Relaxed structures: NbB2 on InAlAs2(110)

The contact is strained to fit the semiconductor's face, in one or more orientations, and the learned potential PET-MAD chose the terminations. DFT then relaxed each cell, with the semiconductor's middle held.

A periodic cell with two interfaces (Al24As52B90In24Nb54), relaxed in r2SCAN:
244
Lattice="8.3112 5.9013 0 -8.3112 5.9013 0 -0.7212 4.6052 40.7146" pbc="T T T"
Al -4.156 5.901 1.039
Al 0 5.901 1.039
Al 4.156 5.901 1.039
As -6.233 7.249 1.039
As -2.078 7.249 1.039
As 2.078 7.249 1.039
As 6.233 7.249 1.039
Al 0 11.803 1.039
In -2.078 2.951 3.117
In 2.078 2.951 3.117
As -4.156 4.554 3.117
As 0 4.554 3.117
As 4.156 4.554 3.117
In -2.078 8.852 3.117
In 2.078 8.852 3.117
As 0 10.455 3.117
Al -4.156 5.901 5.194
Al 0 5.901 5.194
Al 4.156 5.901 5.194
As -6.233 7.249 5.194
As -2.078 7.249 5.194
As 2.078 7.249 5.194
As 6.233 7.249 5.194
Al 0 11.803 5.194
As -0.122 4.301 7.029
In 2.183 3.038 7.172
As -4.105 4.437 7.174
As 4.253 4.609 7.272
In 2.02 8.813 7.34
As 0.055 10.564 7.337
In -1.993 8.851 7.357
In -2.162 2.544 7.626
Al -0.197 5.69 8.962
Al -4.114 6.008 9.024
As 1.735 7.078 9.446
Al 3.433 5.325 9.5
As -2.041 7.224 9.523
As -5.942 7.643 9.503
Al 0.544 11.864 9.468
As 5.138 7.488 10.318
As -0.472 3.554 10.454
As 3.052 10.156 10.51
As -1.442 10.618 10.479
Nb 1.887 3.213 11.803
Nb -2.817 3.848 11.87
Nb 4.629 5.244 11.888
Nb -0.032 5.93 11.852
Nb -4.645 6.565 11.885
Nb 7.335 7.139 11.856
Nb 2.75 7.832 11.857
Nb -1.849 8.449 11.925
Nb 0.883 10.47 11.93
B 2.269 5.521 12.605
B -2.335 6.17 12.642
B -6.936 6.856 12.635
B -4.126 8.841 12.622
B -0.45 3.602 12.663
B 5.053 7.505 12.699
B 0.435 8.18 12.656
B 3.21 10.15 12.703
B -1.407 10.762 12.7
B 0.468 2.271 13.501
B 3.209 4.229 13.505
B -1.393 4.889 13.521
B 1.366 6.853 13.513
B -3.252 7.491 13.538
B 2.312 11.474 13.543
B 6.001 6.21 13.567
B 4.15 8.831 13.556
B -0.488 9.463 13.574
Nb 0.905 4.561 14.449
Nb 3.67 6.527 14.439
Nb -5.544 7.852 14.429
Nb -3.685 5.191 14.468
Nb -0.95 7.182 14.457
Nb 6.472 8.512 14.459
Nb 1.832 9.155 14.462
Nb -2.792 9.805 14.482
Nb 0.001 11.786 14.455
B 0.453 2.271 15.325
B 3.211 4.233 15.327
B -1.397 4.883 15.331
B 5.998 6.201 15.345
B 1.368 6.852 15.324
B -3.249 7.509 15.336
B 4.147 8.82 15.346
B 2.301 11.451 15.338
B -0.475 9.478 15.351
B -0.467 3.578 16.218
B 2.293 5.543 16.211
B -2.319 6.193 16.221
B -6.926 6.867 16.212
B 5.074 7.513 16.221
B 0.452 8.167 16.219
B -4.173 8.824 16.217
B 3.225 10.133 16.228
B -1.397 10.792 16.228
Nb -2.776 3.905 17.132
Nb -0.003 5.877 17.124
Nb -4.621 6.53 17.129
Nb 2.755 7.826 17.128
Nb -1.864 8.488 17.134
Nb -6.479 9.152 17.132
Nb 0.911 10.464 17.131
Nb -3.712 11.118 17.128
Nb -0.934 13.085 17.139
B -0.474 3.578 17.989
B 2.299 5.546 17.988
B -2.318 6.199 17.991
B -6.932 6.859 17.989
B 5.068 7.509 17.992
B 0.45 8.169 17.991
B -4.17 8.823 17.99
B 3.224 10.132 17.994
B -1.395 10.79 17.992
B -1.393 4.889 18.884
B 1.375 6.856 18.883
B -3.243 7.51 18.885
B -7.856 8.17 18.882
B 4.149 8.826 18.884
B -0.473 9.475 18.882
B -5.088 10.135 18.883
B 2.302 11.445 18.887
B -2.317 12.102 18.881
Nb 0.909 4.568 19.744
Nb -3.704 5.23 19.75
Nb 3.682 6.526 19.748
Nb -0.937 7.178 19.746
Nb -5.543 7.836 19.745
Nb 6.454 8.497 19.746
Nb 1.835 9.15 19.748
Nb -2.777 9.805 19.738
Nb -0.002 11.776 19.743
B -7.857 8.17 20.645
B -2.314 12.101 20.647
B -1.391 4.895 20.656
B 1.377 6.86 20.651
B -3.241 7.51 20.655
B 4.141 8.822 20.658
B -0.472 9.473 20.656
B -5.084 10.134 20.653
B 2.306 11.448 20.663
B -0.469 3.583 21.531
B 2.292 5.549 21.534
B -2.319 6.203 21.544
B 5.063 7.509 21.534
B 0.452 8.169 21.54
B -4.156 8.818 21.534
B -1.394 10.793 21.528
B 1.38 12.761 21.544
B 3.225 10.136 21.551
Nb 0.004 5.888 22.426
Nb 2.747 7.849 22.432
Nb -1.872 8.481 22.416
Nb -6.495 9.163 22.389
Nb 5.517 9.813 22.417
Nb 0.924 10.467 22.414
Nb -3.68 11.123 22.404
Nb -0.933 13.101 22.408
Nb -4.625 6.531 22.457
B -0.453 3.598 23.321
B 2.288 5.55 23.327
B 5.057 7.5 23.331
B -4.141 8.82 23.337
B -1.403 10.782 23.323
B 1.377 12.766 23.35
B -2.308 6.216 23.357
B 0.454 8.156 23.357
B 3.216 10.135 23.37
B -5.078 10.132 24.142
B -1.394 4.902 24.168
B 1.375 6.857 24.244
B -3.231 7.499 24.247
B -7.859 8.166 24.213
B 4.139 8.803 24.236
B -0.468 9.467 24.163
B 2.278 11.456 24.242
B -2.313 12.088 24.227
Nb 6.462 8.522 24.936
Nb 0.929 4.521 25.005
Nb 3.69 6.444 24.96
Nb -0.928 7.232 25.046
Nb -5.546 7.94 24.997
Nb -2.737 9.786 25.031
Nb -0.036 11.729 24.986
Nb 1.815 9.207 25.081
Nb 4.617 11.033 25.068
As 0.262 14.01 26.521
As -1.356 4.873 26.559
As -0.548 9.663 26.746
As -4.975 10.171 26.677
In 1.69 7.084 26.99
In -3.304 7.534 27.015
In 2.184 11.977 27.023
As 3.52 9.658 27.244
In 5.281 7.433 27.262
Al -0.947 4.884 29.153
Al -0.715 10.458 29.214
Al -4.949 10.594 29.231
As 1.258 6.019 29.304
As -2.802 11.824 29.343
As -2.992 6.243 29.362
Al 3.37 10.608 29.537
As 1.279 11.86 29.468
As 7.487 9.312 31.236
As -4.946 9.266 31.34
In 1.305 7.617 31.394
As -0.752 9.213 31.368
In -2.762 13.46 31.395
In 1.26 13.634 31.372
In -2.864 7.704 31.485
As 3.448 9.112 31.458
Al -0.766 4.627 33.423
As -2.838 5.978 33.449
As 1.314 5.972 33.436
As 1.332 11.924 33.404
Al -4.912 10.549 33.453
Al -0.716 10.54 33.458
Al 3.397 10.537 33.47
As -2.803 11.859 33.457
In -2.799 7.556 35.52
In 1.357 7.556 35.52
As -4.877 9.159 35.52
As -0.721 9.159 35.52
As 3.434 9.159 35.52
In -2.799 13.457 35.52
In 1.357 13.457 35.52
As -0.721 15.06 35.52
Al -0.721 4.605 37.598
As -2.799 5.953 37.598
As 1.357 5.953 37.598
Al -4.877 10.507 37.598
Al -0.721 10.507 37.598
Al 3.434 10.507 37.598
As -2.799 11.854 37.598
As 1.357 11.854 37.598
In -2.799 7.556 39.676
In 1.357 7.556 39.676
As -4.877 9.159 39.676
As -0.721 9.159 39.676
As 3.434 9.159 39.676
In -2.799 13.457 39.676
In 1.357 13.457 39.676
As -0.721 15.06 39.676

A periodic cell with two interfaces (Al24As52B96In30Nb58), relaxed in r2SCAN:
260
Lattice="0 5.9013 0 -16.6225 0 0 8.3277 -1.1741 42.9915" pbc="T T T"
Al -12.467 0 1.039
Al -8.311 0 1.039
Al -4.156 0 1.039
Al 0 0 1.039
As -14.545 1.348 1.039
As -10.389 1.348 1.039
As -6.233 1.348 1.039
As -2.078 1.348 1.039
In -14.545 2.951 3.117
In -10.389 2.951 3.117
In -6.233 2.951 3.117
In -2.078 2.951 3.117
As -12.467 4.554 3.117
As -8.311 4.554 3.117
As -4.156 4.554 3.117
As 0 4.554 3.117
Al -12.467 0 5.194
Al -8.311 0 5.194
Al -4.156 0 5.194
Al 0 0 5.194
As -14.545 1.348 5.194
As -10.389 1.348 5.194
As -6.233 1.348 5.194
As -2.078 1.348 5.194
In -6.215 3.037 7.175
As -8.359 4.502 7.246
As -4.141 4.599 7.249
In -10.453 2.938 7.276
In -2.069 2.981 7.269
As -12.53 4.536 7.3
As 0.05 4.532 7.287
In -14.553 2.873 7.354
Al -8.239 0.003 9.247
As -10.439 1.18 9.236
As -2.032 1.206 9.214
As -6.29 1.422 9.189
Al 0.132 0.018 9.345
Al -4.237 -0.077 9.444
Al -12.611 0.001 9.383
As -14.544 1.514 9.62
In -4.359 3.775 11.326
In -10.627 2.271 11.543
In -7.348 2.296 11.464
In -1.51 2.324 11.475
As -12.584 5.086 11.765
As 0.158 5.116 11.752
As -7.569 5.194 11.758
As -4.246 0.713 11.901
In 2.112 2.117 12.459
Nb 2.074 5.103 13.741
Nb -11.874 0.706 13.811
Nb -6.221 0.681 13.771
Nb -0.58 0.712 13.815
Nb -3.453 2.205 13.847
Nb -11.874 3.608 13.801
Nb -0.593 3.627 13.802
Nb -6.254 3.679 13.815
Nb -9.025 2.172 13.857
Nb -9.047 5.121 13.851
Nb -3.437 5.14 13.893
B -13.647 0.703 15.337
B 1.178 0.709 15.337
B -13.644 3.625 15.337
B 1.175 3.629 15.342
B -9.985 0.693 15.381
B -8.088 0.696 15.383
B -4.385 0.712 15.404
B -2.483 0.709 15.387
B -12.745 2.165 15.389
B -10.871 2.167 15.391
B -7.172 2.172 15.362
B -5.291 2.181 15.366
B -1.595 2.178 15.396
B 0.275 2.172 15.391
B -9.982 3.643 15.385
B -8.082 3.65 15.387
B -4.399 3.658 15.397
B -2.471 3.652 15.401
B -12.736 5.115 15.411
B -10.907 5.115 15.377
B -7.198 5.128 15.374
B -5.274 5.136 15.373
B -1.569 5.128 15.375
B 0.268 5.123 15.418
Nb -6.241 3.651 17.047
Nb -11.782 0.692 17.086
Nb -6.237 0.702 17.052
Nb -0.691 0.694 17.088
Nb -9.024 2.17 17.083
Nb -3.442 2.178 17.088
Nb 2.078 2.168 17.078
Nb -11.79 3.645 17.093
Nb -0.678 3.653 17.099
Nb -9.017 5.12 17.084
Nb -3.461 5.128 17.078
Nb 2.078 5.119 17.073
B -9.934 0.697 18.736
B -8.088 0.697 18.74
B -4.387 0.698 18.736
B -2.543 0.699 18.737
B 1.163 0.695 18.746
B 2.995 0.693 18.748
B -10.864 2.169 18.75
B -7.16 2.175 18.726
B -5.314 2.176 18.726
B -9.938 3.644 18.739
B -8.088 3.65 18.737
B -2.536 3.649 18.741
B 1.161 3.648 18.746
B 2.992 3.647 18.747
B -4.386 3.653 18.735
B -12.695 5.119 18.744
B -10.864 5.121 18.748
B -7.159 5.125 18.725
B -5.317 5.127 18.724
B -1.608 5.124 18.747
B 0.231 5.123 18.745
B -12.696 2.17 18.757
B -1.609 2.172 18.752
B 0.229 2.171 18.753
Nb -11.778 0.694 20.437
Nb -6.241 0.7 20.404
Nb -0.692 0.696 20.426
Nb -9.003 2.174 20.419
Nb -3.47 2.175 20.422
Nb 2.078 2.172 20.443
Nb -11.764 3.646 20.441
Nb -6.239 3.65 20.408
Nb -0.705 3.649 20.433
Nb -9.021 5.124 20.41
Nb -3.453 5.123 20.413
Nb 2.08 5.121 20.442
B -9.919 0.697 22.106
B -8.089 0.698 22.097
B -4.391 0.698 22.094
B -2.552 0.697 22.097
B 1.151 0.696 22.122
B 3.001 0.696 22.124
B -10.847 2.173 22.118
B -7.157 2.175 22.107
B -5.325 2.174 22.105
B -1.62 2.172 22.109
B 0.223 2.173 22.11
B 3.929 2.173 22.114
B -9.916 3.649 22.108
B -4.394 3.649 22.104
B -2.555 3.647 22.101
B 1.154 3.647 22.121
B 3 3.648 22.124
B -8.089 3.651 22.111
B -10.845 5.125 22.117
B -7.155 5.125 22.106
B -5.324 5.124 22.101
B -1.627 5.122 22.105
B 0.224 5.121 22.114
B 3.93 5.122 22.119
Nb -11.758 0.698 23.774
Nb -6.24 0.699 23.778
Nb -0.717 0.694 23.759
Nb -8.999 2.177 23.768
Nb -3.476 2.176 23.756
Nb 2.077 2.175 23.793
Nb -11.765 3.648 23.777
Nb -0.699 3.645 23.773
Nb -6.24 3.652 23.773
Nb -8.996 5.124 23.778
Nb -3.484 5.118 23.757
Nb 2.078 5.125 23.796
B -1.692 2.159 25.448
B 0.233 2.163 25.433
B -8.045 3.657 25.448
B -4.431 3.652 25.437
B -1.693 5.117 25.446
B -9.911 0.703 25.476
B -8.035 0.704 25.47
B -4.438 0.696 25.464
B -2.574 0.692 25.453
B 1.132 0.698 25.472
B 3.017 0.708 25.479
B -10.796 2.173 25.479
B -7.135 2.167 25.517
B -5.339 2.161 25.517
B 3.933 2.176 25.477
B -2.597 3.643 25.472
B 1.112 3.647 25.467
B -9.878 3.652 25.492
B 3.045 3.65 25.473
B -10.802 5.124 25.489
B -7.136 5.142 25.521
B -5.336 5.139 25.518
B 0.229 5.118 25.451
B 3.929 5.124 25.462
Nb -0.732 3.612 26.933
Nb -0.709 0.687 26.986
Nb 4.853 0.7 27.015
Nb -3.589 2.158 27.036
Nb 4.881 3.65 27.014
Nb 2.107 5.113 27.01
Nb -8.895 2.159 27.054
Nb 2.051 2.201 27.054
Nb -6.234 3.648 27.135
Nb -3.557 5.139 27.06
Nb -8.903 5.159 27.058
In -6.259 0.696 28.359
As 0.15 2.021 29.045
As -8.203 3.666 29.117
As -4.29 3.677 29.137
As 3.423 3.966 29.131
In -10.139 0.986 29.315
In 0.197 4.791 29.305
In -2.615 0.917 29.36
In 3.185 1.055 29.416
As -6.237 0.224 31.208
Al -8.175 4.615 31.461
Al -4.281 4.657 31.511
As -10.323 -0.043 31.649
Al 4.087 4.72 31.657
As -2.2 0.118 31.764
As 2.242 0.372 31.802
Al 0.089 4.99 31.84
In -6.219 1.623 33.466
In 6.316 1.719 33.617
As -8.228 3.303 33.574
As -4.266 3.372 33.623
In -2.146 1.891 33.674
As 0.008 3.414 33.714
As 4.284 3.375 33.695
In 2.157 1.935 33.839
As -6.232 0.177 35.675
As -2.094 0.202 35.704
As 2.102 0.159 35.748
As 6.304 0.168 35.725
Al -8.263 4.672 35.68
Al -4.177 4.727 35.708
Al 4.222 4.76 35.744
Al -0.014 4.766 35.76
In -6.217 1.776 37.797
In -2.061 1.776 37.797
In 2.094 1.776 37.797
In 6.25 1.776 37.797
As -8.295 3.379 37.797
As -4.139 3.379 37.797
As 0.016 3.379 37.797
As 4.172 3.379 37.797
As -6.217 0.174 39.875
As -2.061 0.174 39.875
As 2.094 0.174 39.875
As 6.25 0.174 39.875
Al -8.295 4.727 39.875
Al -4.139 4.727 39.875
Al 0.016 4.727 39.875
Al 4.172 4.727 39.875
In -6.217 1.776 41.953
In -2.061 1.776 41.953
In 2.094 1.776 41.953
In 6.25 1.776 41.953
As -8.295 3.379 41.953
As -4.139 3.379 41.953
As 0.016 3.379 41.953
As 4.172 3.379 41.953

A periodic cell with two interfaces (Al23As53B88In25Nb55), relaxed in r2SCAN:
244
Lattice="8.3112 0 0 0 11.8026 0 2.3 -4.1796 40.7387" pbc="T T T"
Al 4.156 0 1.039
Al 8.311 0 1.039
As 2.078 1.348 1.039
As 6.233 1.348 1.039
Al 4.156 5.901 1.039
Al 8.311 5.901 1.039
As 2.078 7.249 1.039
As 6.233 7.249 1.039
In 2.078 2.951 3.117
In 6.233 2.951 3.117
As 4.156 4.554 3.117
As 8.311 4.554 3.117
In 2.078 8.852 3.117
In 6.233 8.852 3.117
As 4.156 10.455 3.117
As 8.311 10.455 3.117
Al 4.156 0 5.194
Al 8.311 0 5.194
As 2.078 1.348 5.194
As 6.233 1.348 5.194
Al 4.156 5.901 5.194
Al 8.311 5.901 5.194
As 2.078 7.249 5.194
As 6.233 7.249 5.194
As 4.155 4.228 6.893
As 8.273 4.63 7.331
In 1.899 2.873 7.425
In 6.295 2.871 7.386
In 6.292 8.802 7.403
As 4.516 10.81 7.437
As 8.07 10.793 7.357
As 2.44 7.38 7.617
In 2.135 9.911 7.718
Al 4.214 5.838 8.677
In 0.685 6.368 9.484
Al 4.924 -0.411 9.833
Al 7.801 -0.179 9.787
As 1.007 1.78 10.005
As 5.494 2.175 10.001
As 6.237 5.529 10.148
As 6.873 8.682 10.125
As 2.865 4.463 10.191
As 3.886 7.783 10.239
As 1.645 9.947 10.259
Nb 4.933 4.074 11.935
Nb 7.244 1.964 12.012
Nb 8.701 8.451 12.01
Nb 6.454 10.554 11.997
Nb 1.184 -0.108 12.058
Nb 4.218 0.955 12.084
Nb 1.883 3.059 12.074
Nb 7.917 5.218 12.091
Nb 2.666 6.307 12.07
Nb 5.699 7.378 12.055
Nb 3.426 9.539 12.069
B 4.7 -0.84 13.545
B 2.946 -0.465 13.548
B 7.702 0.207 13.533
B 5.968 0.588 13.536
B 5.44 2.351 13.54
B 8.446 3.419 13.537
B 6.704 3.769 13.524
B 4.433 5.919 13.536
B 0.887 6.634 13.549
B 8.233 10.245 13.537
B 2.428 1.296 13.561
B 8.978 1.646 13.602
B 3.686 2.732 13.554
B 3.182 4.506 13.564
B 1.42 4.867 13.562
B 6.181 5.546 13.559
B 7.47 6.996 13.554
B 3.924 7.723 13.587
B 2.193 8.124 13.555
B 6.962 8.799 13.559
B 5.224 9.184 13.56
B 1.657 9.862 13.576
Nb 6.46 -1.213 15.196
Nb 1.163 -0.148 15.206
Nb 4.19 0.932 15.218
Nb 7.202 2.012 15.195
Nb 1.921 3.079 15.211
Nb 4.945 4.146 15.189
Nb 7.959 5.206 15.209
Nb 2.677 6.315 15.206
Nb 5.697 7.356 15.199
Nb 8.723 8.434 15.195
Nb 3.447 9.536 15.217
B 8.231 -1.562 16.817
B 4.684 -0.86 16.816
B 2.938 -0.485 16.816
B 7.708 0.213 16.805
B 5.962 0.588 16.817
B 2.419 1.291 16.816
B 8.982 1.657 16.822
B 5.438 2.357 16.813
B 3.69 2.724 16.821
B 8.459 3.426 16.813
B 6.714 3.796 16.812
B 3.17 4.503 16.807
B 1.427 4.874 16.824
B 6.191 5.571 16.807
B 4.445 5.945 16.807
B 9.215 6.644 16.806
B 7.468 7.015 16.817
B 3.927 7.727 16.815
B 2.186 8.101 16.814
B 6.949 8.793 16.819
B 5.204 9.161 16.817
B 1.664 9.87 16.814
Nb 6.461 -1.204 18.434
Nb 1.165 -0.141 18.444
Nb 4.184 0.926 18.445
Nb 7.209 2.005 18.44
Nb 4.949 4.159 18.431
Nb 7.965 5.231 18.438
Nb 2.676 6.296 18.44
Nb 5.697 7.366 18.441
Nb 8.721 8.445 18.438
Nb 3.434 9.526 18.445
Nb 1.918 3.081 18.452
B 1.659 -1.939 20.064
B 8.226 -1.56 20.074
B 4.682 -0.862 20.079
B 2.937 -0.489 20.071
B 7.703 0.212 20.058
B 5.961 0.586 20.073
B 2.412 1.282 20.075
B 8.979 1.651 20.066
B 5.435 2.356 20.071
B 3.689 2.722 20.081
B 8.457 3.425 20.069
B 6.714 3.806 20.062
B 3.168 4.496 20.067
B 1.427 4.871 20.072
B 6.19 5.574 20.068
B 4.449 5.948 20.068
B 9.214 6.653 20.064
B 7.471 7.018 20.061
B 3.921 7.72 20.068
B 2.182 8.091 20.064
B 6.947 8.803 20.074
B 5.205 9.172 20.069
Nb 6.454 -1.199 21.683
Nb 9.473 -0.144 21.665
Nb 4.184 0.928 21.69
Nb 7.209 2.011 21.665
Nb 1.922 3.07 21.684
Nb 4.941 4.148 21.68
Nb 7.973 5.237 21.673
Nb 2.663 6.282 21.673
Nb 5.695 7.384 21.664
Nb 8.716 8.445 21.671
Nb 3.433 9.518 21.675
B 1.641 -1.948 23.331
B 8.219 -1.575 23.346
B 7.7 0.226 23.323
B 5.954 0.589 23.324
B 2.418 1.268 23.308
B 8.977 1.641 23.341
B 5.42 2.326 23.348
B 8.465 3.429 23.337
B 6.738 3.82 23.318
B 3.16 4.458 23.338
B 6.204 5.599 23.297
B 4.459 5.963 23.288
B 9.211 6.638 23.33
B 7.469 7.039 23.293
B 3.913 7.708 23.313
B 2.164 8.068 23.296
B 4.681 -0.852 23.369
B 2.942 -0.485 23.356
B 3.691 2.71 23.365
B 1.429 4.849 23.368
B 6.953 8.831 23.365
B 5.218 9.201 23.351
Nb 3.392 -2.349 24.783
Nb 9.486 -0.126 24.786
Nb 7.172 2.01 24.807
Nb 4.962 4.219 24.767
Nb 7.951 5.265 24.782
Nb 2.725 6.299 24.807
Nb 5.723 7.349 24.826
Nb 6.472 -1.121 24.863
Nb 4.184 0.921 24.95
Nb 1.907 2.981 24.854
Nb 8.733 8.371 24.88
As 2.274 8.033 26.722
As 4.593 6.011 26.783
As 7.46 6.913 26.806
As 2.241 0.896 26.892
As 6.119 0.869 26.887
In 8.41 3.706 27.031
In 4.895 -1.861 27.093
In 8.339 -1.477 27.092
In 3.544 3.544 27.097
Al 6.75 7.616 29.196
Al 2.406 7.953 29.217
Al 6.282 1.614 29.308
As 4.648 -2.851 29.444
As 8.609 -2.576 29.438
Al 2.163 1.559 29.374
As 4.204 2.912 29.492
As 8.39 2.891 29.452
As 2.279 6.358 31.213
In 4.356 4.77 31.325
As 6.515 6.265 31.293
In 8.567 4.67 31.379
In 4.407 -1.246 31.492
As 2.287 0.282 31.471
As 6.398 0.397 31.459
In 8.459 -1.163 31.582
As 4.377 3.147 33.428
Al 2.288 7.584 33.419
Al 6.452 7.576 33.433
As 4.371 -2.891 33.502
As 8.516 -2.885 33.516
Al 2.332 1.74 33.471
Al 6.442 1.782 33.491
As 8.561 3.08 33.466
In 4.378 -1.229 35.544
In 8.533 -1.229 35.544
As 2.3 0.374 35.544
As 6.456 0.374 35.544
In 4.378 4.672 35.544
In 8.533 4.672 35.544
As 2.3 6.275 35.544
As 6.456 6.275 35.544
As 4.378 -2.832 37.622
As 8.533 -2.832 37.622
Al 2.3 1.722 37.622
Al 6.456 1.722 37.622
As 4.378 3.069 37.622
As 8.533 3.069 37.622
Al 2.3 7.623 37.622
Al 6.456 7.623 37.622
In 4.378 -1.229 39.7
In 8.533 -1.229 39.7
As 2.3 0.374 39.7
As 6.456 0.374 39.7
In 4.378 4.672 39.7
In 8.533 4.672 39.7
As 2.3 6.275 39.7
As 6.456 6.275 39.7
